Relaxed surfaces of ZrHf2N2 (P-3c1)

Miller indices refer to the conventional cell with roughly a = 5.6 Å, c = 15.5 Å. A slab's termination, or an adsorbate's site, needn't be the most stable one. Unless it was free, the lattice is the bulk crystal's, which may come from another functional.

A (01-15) slab (48 Hf, 48 N and 24 Zr atoms), relaxed in r2SCAN:
120
Lattice="5.5954 0 0 -2.7977 28.7815 0 0 0 25.393" pbc="T T F"
N -0.051 9.206 7.74
Zr 0.928 7.398 7.774
N 3.079 15.115 7.8
Hf 3.697 17.074 7.857
Hf 1.052 26.811 7.88
N 0.189 5.379 8.046
Hf 2.076 13.292 8.168
Hf 4.782 3.502 8.27
Zr -1.006 22.632 8.312
N 2.612 11.247 8.373
N -0.102 1.529 8.489
Zr 3.647 9.154 8.488
Hf -2.039 28.377 8.613
N 2.829 6.952 8.658
Hf 0.842 18.669 8.7
N 2.775 26.187 8.718
N 2.875 2.919 9.047
Hf 1.974 4.904 9.117
Hf -0.912 14.521 9.127
Zr 1.926 24.058 9.106
N 2.804 21.99 9.195
Zr 0.891 10.287 9.327
Hf 3.662 0.874 9.404
N -0.038 27.587 9.446
N 2.722 17.861 9.517
Hf -1.935 19.948 9.506
Hf 4.624 6.249 9.835
Zr -0.944 25.504 9.808
Hf 1.864 15.787 9.883
N -0.003 23.415 9.993
N 2.801 13.708 10.09
Hf 1.038 2.211 10.291
Zr 3.68 11.652 10.294
Hf 0.923 21.351 10.301
N -0.022 19.314 10.458
N 2.753 9.585 10.588
Hf 1.865 7.586 10.729
Hf -0.914 17.193 10.736
Zr 1.802 26.854 10.778
N -0.006 15.187 10.909
N 2.833 5.559 11.043
Hf 3.788 3.515 11.161
Zr 0.867 13.07 11.202
Hf -1.812 22.711 11.216
N -0.009 11.014 11.332
N 2.838 1.48 11.407
Zr -0.93 28.164 11.524
Hf 4.659 8.998 11.606
Hf 1.82 18.555 11.583
N 0.005 6.96 11.756
N -0.011 26.097 11.893
Hf 0.919 24.027 12.005
Hf 0.945 4.92 12.068
Zr 3.733 14.421 12.059
N 0.023 2.876 12.169
N 0.018 21.948 12.307
Hf -0.931 19.871 12.442
Zr 4.69 0.787 12.493
Hf 1.796 10.294 12.468
N -0.02 17.822 12.719
N 2.817 27.504 12.674
Hf 3.799 6.25 12.925
Zr 0.906 15.756 12.9
Hf -1.867 25.455 12.951
N 2.779 23.377 13.086
N -0.023 13.668 13.224
Zr 1.863 2.122 13.334
Hf -0.945 11.624 13.325
Hf 1.879 21.298 13.388
N 2.809 19.228 13.5
N -0.005 9.583 13.637
Hf 0.937 7.546 13.787
Hf 0.978 26.77 13.81
Zr 3.728 17.162 13.869
N 2.757 15.064 13.986
N 0.009 5.529 14.061
Zr 4.728 3.474 14.191
Hf 1.808 13.029 14.232
Hf -0.985 22.614 14.177
N 2.763 10.984 14.35
N 0.006 1.356 14.484
Zr 0.996 18.471 14.615
Hf 3.73 8.958 14.664
Hf -1.884 28.132 14.657
N 2.842 6.958 14.805
N 2.82 26.011 14.935
Zr 1.915 4.891 15.099
Hf -1.038 14.333 15.102
Hf 1.875 23.974 15.092
N 2.795 2.835 15.303
N 2.801 21.911 15.4
Hf 3.732 0.756 15.51
Hf 0.971 10.294 15.558
Zr -1.854 19.821 15.585
N 2.835 17.739 15.947
Hf -0.863 25.377 15.887
N 0.075 27.465 15.876
Hf 1.933 15.67 15.988
Zr 4.705 6.257 16.066
N -0.006 23.335 16.198
Hf 0.912 2.023 16.266
Hf 3.621 11.64 16.276
N 2.72 13.624 16.346
Zr 0.871 21.267 16.287
N 2.767 9.591 16.735
N 0.023 19.138 16.675
Hf 1.956 26.657 16.693
Hf -0.759 16.948 16.78
Zr 1.949 7.389 16.905
N 0.102 15.014 16.904
N 2.983 5.297 17.02
Hf 0.813 13.042 17.123
Zr -1.792 22.693 17.081
Hf 3.52 3.252 17.225
N -0.189 11.165 17.347
Hf 1.746 18.514 17.513
Hf -0.899 28.251 17.536
N 2.516 1.429 17.593
Zr 4.668 9.145 17.619
N 0.051 7.338 17.653

A (10-16) slab (60 Hf, 60 N and 30 Zr atoms), relaxed in r2SCAN:
150
Lattice="5.5954 0 0 0 32.9647 0 0 0 26.2297" pbc="T T F"
N 0.016 6.47 7.815
N 2.781 22.952 7.815
Hf 4.608 8.224 7.917
Hf 3.785 24.706 7.917
Zr 3.88 2.683 7.973
Hf 3.63 13.78 7.988
Zr 4.513 19.165 7.973
Hf 4.763 30.262 7.988
N 5.386 10.123 8.126
N 3.007 26.606 8.126
N 2.82 15.638 8.326
N 5.573 32.121 8.326
Zr 0.864 1.076 8.524
Hf 0.743 11.913 8.539
Zr 1.934 17.558 8.524
Hf 2.055 28.396 8.539
Hf 1.818 6.788 8.684
Hf 0.979 23.27 8.684
N 0.054 3.232 8.838
N 2.743 19.714 8.838
N 2.77 8.734 8.915
N 0.028 25.216 8.915
Hf 4.709 5.273 9.327
Hf 3.647 10.742 9.308
Hf 3.684 21.756 9.327
Hf 4.747 27.225 9.308
Zr 4.647 16.335 9.374
Zr 3.746 32.817 9.374
N 2.653 12.809 9.48
N 0.145 29.291 9.48
N 2.802 1.886 9.66
N 5.592 18.369 9.66
Hf 1.814 3.816 10.048
Hf 0.984 20.298 10.048
Hf 0.885 9.338 10.057
Zr 1.822 14.82 10.146
Hf 1.913 25.82 10.057
Zr 0.976 31.302 10.146
N 2.83 5.821 10.362
N 5.563 22.304 10.362
N 5.54 11.414 10.466
N 2.853 27.897 10.466
Hf 4.72 2.43 10.842
Zr 4.584 13.439 10.823
Hf 3.673 18.912 10.842
Zr 3.809 29.921 10.823
Hf 3.699 7.887 10.901
Hf 4.694 24.369 10.901
N 5.572 15.426 11.2
N 2.821 31.909 11.2
N 5.572 4.478 11.271
N 2.822 20.96 11.271
Zr 1.849 12.021 11.55
Zr 0.948 28.504 11.55
Hf 1.905 0.991 11.584
Hf 0.946 6.498 11.587
Hf 0.893 17.473 11.584
Hf 1.852 22.98 11.587
N 5.568 8.476 11.895
N 2.825 24.958 11.895
N 2.774 14.071 12.067
N 0.024 30.553 12.067
Hf 3.675 5.098 12.321
Zr 4.652 10.547 12.332
Hf 4.719 21.58 12.321
Zr 3.741 27.03 12.332
Hf 3.759 16.082 12.359
Hf 4.634 32.564 12.359
N 0.009 1.581 12.672
N 2.789 18.064 12.672
N 2.762 7.112 12.792
N 0.036 23.595 12.792
Hf 0.899 3.618 13.103
Zr 1.789 9.151 13.115
Hf 0.899 14.684 13.127
Hf 1.899 20.101 13.103
Zr 1.009 25.634 13.115
Hf 1.899 31.167 13.127
N 2.762 11.19 13.438
N 0.036 27.673 13.438
N 2.789 0.239 13.558
N 0.009 16.721 13.558
Hf 3.759 2.221 13.871
Zr 4.652 7.755 13.897
Hf 3.675 13.205 13.909
Hf 4.634 18.703 13.871
Zr 3.741 24.238 13.897
Hf 4.719 29.687 13.909
N 2.774 4.232 14.163
N 0.024 20.714 14.163
N 5.568 9.827 14.334
N 2.825 26.309 14.334
Hf 0.893 0.829 14.646
Hf 0.946 11.805 14.643
Hf 1.905 17.312 14.646
Hf 1.852 28.287 14.643
Zr 1.849 6.281 14.68
Zr 0.948 22.764 14.68
N 5.572 2.876 15.029
N 5.572 13.825 14.959
N 2.821 19.359 15.029
N 2.822 30.307 14.959
Hf 3.699 10.416 15.328
Hf 4.694 26.898 15.328
Zr 4.584 4.864 15.407
Hf 4.72 15.873 15.388
Zr 3.809 21.346 15.407
Hf 3.673 32.355 15.388
N 5.54 6.888 15.763
N 2.853 23.371 15.763
N 2.83 12.481 15.868
N 5.563 28.964 15.868
Zr 1.822 3.483 16.084
Zr 0.976 19.965 16.084
Hf 0.885 8.965 16.173
Hf 1.814 14.487 16.182
Hf 1.913 25.447 16.173
Hf 0.984 30.969 16.182
N 2.802 16.416 16.57
N 5.592 32.899 16.57
N 2.653 5.494 16.75
N 0.145 21.976 16.75
Zr 4.647 1.968 16.856
Hf 3.647 7.56 16.922
Hf 4.709 13.029 16.903
Zr 3.746 18.45 16.856
Hf 4.747 24.043 16.922
Hf 3.684 29.512 16.903
N 2.77 9.569 17.315
N 0.028 26.051 17.315
N 0.054 15.071 17.392
N 2.743 31.553 17.392
Hf 1.818 11.515 17.546
Hf 0.979 27.997 17.546
Zr 1.934 0.745 17.706
Hf 0.743 6.389 17.691
Zr 0.864 17.227 17.706
Hf 2.055 22.872 17.691
N 2.82 2.664 17.904
N 5.573 19.147 17.904
N 5.386 8.179 18.104
N 3.007 24.662 18.104
Hf 3.63 4.523 18.242
Hf 4.763 21.005 18.242
Hf 4.608 10.079 18.313
Zr 3.88 15.62 18.256
Hf 3.785 26.561 18.313
Zr 4.513 32.102 18.256
N 0.016 11.833 18.415
N 2.781 28.315 18.415
